Relaxed crystal structures

PbHg3Ti4O12 (Im-3), relaxed in r2SCAN+rVV10:
{"group": "Im-3", "cell": {"a": 7.71}, "sites": [["Pb", "2a", 0, 0, 0], ["Hg", "6b", 0, 0.5, 0.5], ["Ti", "8c", 0.25, 0.25, 0.25], ["O", "24g", 0, 0.2848, 0.2071]]}

PbHgTi2O6 (P42/nmc), relaxed in r2SCAN+rVV10:
{"group": "P4_2/nmc", "origin": 2, "cell": {"a": 7.726, "c": 7.819}, "sites": [["Pb", "4d", 0.25, 0.25, 0.2354], ["Hg", "2a", 0.75, 0.25, 0.75], ["Hg", "2b", 0.75, 0.25, 0.25], ["Ti", "8e", 0, 0, 0], ["O", "8g", 0.25, 0.0337, 0.9749], ["O", "8g", 0.25, 0.5315, 0.5425], ["O", "8f", 0.4635, 0.5365, 0.25]]}

AgBiHg2Ti4O12 (Immm), relaxed in r2SCAN+rVV10:
{"group": "Immm", "cell": {"a": 7.622, "b": 7.718, "c": 7.702}, "sites": [["Bi", "2a", 0, 0, 0], ["Hg", "2b", 0, 0.5, 0.5], ["Hg", "2c", 0.5, 0.5, 0], ["Ag", "2d", 0.5, 0, 0.5], ["Ti", "8k", 0.25, 0.25, 0.25], ["O", "8l", 0, 0.2757, 0.209], ["O", "8m", 0.2028, 0, 0.2809], ["O", "8n", 0.277, 0.1983, 0]]}

TlLaHg6Ti8O24 (Pm-3), relaxed in r2SCAN+rVV10:
{"group": "Pm-3", "cell": {"a": 7.711}, "sites": [["Tl", "1a", 0, 0, 0], ["La", "1b", 0.5, 0.5, 0.5], ["Hg", "3c", 0, 0.5, 0.5], ["Hg", "3d", 0.5, 0, 0], ["Ti", "8i", 0.2492, 0.2492, 0.2492], ["O", "12j", 0, 0.2923, 0.2147], ["O", "12k", 0.5, 0.223, 0.2988]]}

PbHg3Ti4O12 (R-3), relaxed in r2SCAN+rVV10:
{"group": "R-3", "cell": {"a": 10.936, "c": 13.398}, "sites": [["Pb", "3a", 0, 0, 0], ["Pb", "3b", 0, 0, 0.5], ["Hg", "9d", 0.5, 0, 0.5], ["Hg", "9e", 0.5, 0, 0], ["Ti", "6c", 0, 0, 0.2497], ["Ti", "18f", 0.0018, 0.5036, 0.2533], ["O", "18f", 0.0069, 0.2495, 0.9801], ["O", "18f", 0.0268, 0.1591, 0.1646], ["O", "18f", 0.0461, 0.2699, 0.4702], ["O", "18f", 0.0593, 0.1648, 0.6613]]}

HgAu2O4 (I41/a), relaxed in r2SCAN+rVV10:
{"group": "I4_1/a", "origin": 2, "cell": {"a": 5.986, "c": 10.15}, "sites": [["Hg", "4b", 0, 0.25, 0.625], ["Au", "8c", 0, 0, 0], ["O", "16f", 0.2928, 0.0889, 0.0793]]}

Hg3CdAu8O16 (P-4), relaxed in r2SCAN+rVV10:
{"group": "P-4", "cell": {"a": 5.968, "c": 10.119}, "sites": [["Cd", "1a", 0, 0, 0], ["Hg", "1d", 0.5, 0.5, 0.5], ["Hg", "2g", 0, 0.5, 0.751], ["Au", "4h", 0.0001, 0.7507, 0.3745], ["Au", "4h", 0.4972, 0.2486, 0.8756], ["O", "4h", 0.2938, 0.8407, 0.4537], ["O", "4h", 0.7937, 0.3313, 0.9543], ["O", "4h", 0.7072, 0.6585, 0.2957], ["O", "4h", 0.2022, 0.1578, 0.7979]]}

PbHg3Au8O16 (P-4), relaxed in r2SCAN+rVV10:
{"group": "P-4", "cell": {"a": 6.045, "c": 10.152}, "sites": [["Pb", "1a", 0, 0, 0], ["Hg", "1d", 0.5, 0.5, 0.5], ["Hg", "2g", 0, 0.5, 0.7459], ["Au", "4h", 0.0004, 0.7487, 0.376], ["Au", "4h", 0.503, 0.2537, 0.8737], ["O", "4h", 0.2911, 0.839, 0.4536], ["O", "4h", 0.7878, 0.3565, 0.9512], ["O", "4h", 0.7088, 0.6601, 0.2984], ["O", "4h", 0.2125, 0.1619, 0.7942]]}

Hg3ZnAu8O16 (P-4), relaxed in r2SCAN+rVV10:
{"group": "P-4", "cell": {"a": 5.893, "c": 10.206}, "sites": [["Zn", "1a", 0, 0, 0], ["Hg", "1d", 0.5, 0.5, 0.5], ["Hg", "2g", 0, 0.5, 0.754], ["Au", "4h", 0.001, 0.7512, 0.3739], ["Au", "4h", 0.492, 0.244, 0.8775], ["O", "4h", 0.296, 0.8396, 0.456], ["O", "4h", 0.7978, 0.3049, 0.9592], ["O", "4h", 0.7079, 0.6586, 0.2913], ["O", "4h", 0.1953, 0.1611, 0.7962]]}

Ag4Hg3ZnAu4O16 (P-4), relaxed in r2SCAN+rVV10:
{"group": "P-4", "cell": {"a": 5.853, "c": 10.19}, "sites": [["Zn", "1a", 0, 0, 0], ["Hg", "1d", 0.5, 0.5, 0.5], ["Hg", "2g", 0, 0.5, 0.7502], ["Ag", "4h", 0.0044, 0.7516, 0.3742], ["Au", "4h", 0.4874, 0.2438, 0.877], ["O", "4h", 0.2999, 0.8474, 0.4545], ["O", "4h", 0.796, 0.3043, 0.9576], ["O", "4h", 0.7113, 0.6471, 0.2936], ["O", "4h", 0.1881, 0.1628, 0.7974]]}

Hg3ZnAu8O16 (C2), relaxed in r2SCAN+rVV10:
{"group": "C2", "cell": {"a": 8.278, "b": 10.221, "c": 8.395, "beta": 89.98}, "sites": [["Zn", "2a", 0, 0.0291, 0], ["Hg", "2b", 0, 0.5039, 0.5], ["Hg", "4c", 0.7568, 0.7535, 0.2479], ["Au", "4c", 0.6239, 0.3766, 0.3672], ["Au", "4c", 0.6251, 0.8754, 0.8765], ["Au", "4c", 0.3781, 0.6271, 0.3722], ["Au", "4c", 0.3672, 0.1216, 0.8781], ["O", "4c", 0.7497, 0.9575, 0.0558], ["O", "4c", 0.7263, 0.4604, 0.5591], ["O", "4c", 0.0574, 0.0407, 0.2511], ["O", "4c", 0.0642, 0.5448, 0.7754], ["O", "4c", 0.0251, 0.7903, 0.1781], ["O", "4c", 0.0137, 0.2951, 0.6895], ["O", "4c", 0.1719, 0.2019, 0.9783], ["O", "4c", 0.1875, 0.7107, 0.4779]]}

Hg3ZnAu8O16 (P-4m2), relaxed in r2SCAN+rVV10:
{"group": "P-4m2", "cell": {"a": 5.887, "c": 12.132}, "sites": [["Zn", "1a", 0, 0, 0], ["Hg", "1c", 0.5, 0.5, 0.5], ["Hg", "2g", 0, 0.5, 0.7474], ["Au", "4j", 0.2505, 0, 0.6263], ["Au", "4k", 0.2487, 0.5, 0.1146], ["O", "4j", 0.2681, 0, 0.9011], ["O", "4k", 0.2305, 0.5, 0.3657], ["O", "4j", 0.2286, 0, 0.3835], ["O", "4k", 0.2729, 0.5, 0.874]]}
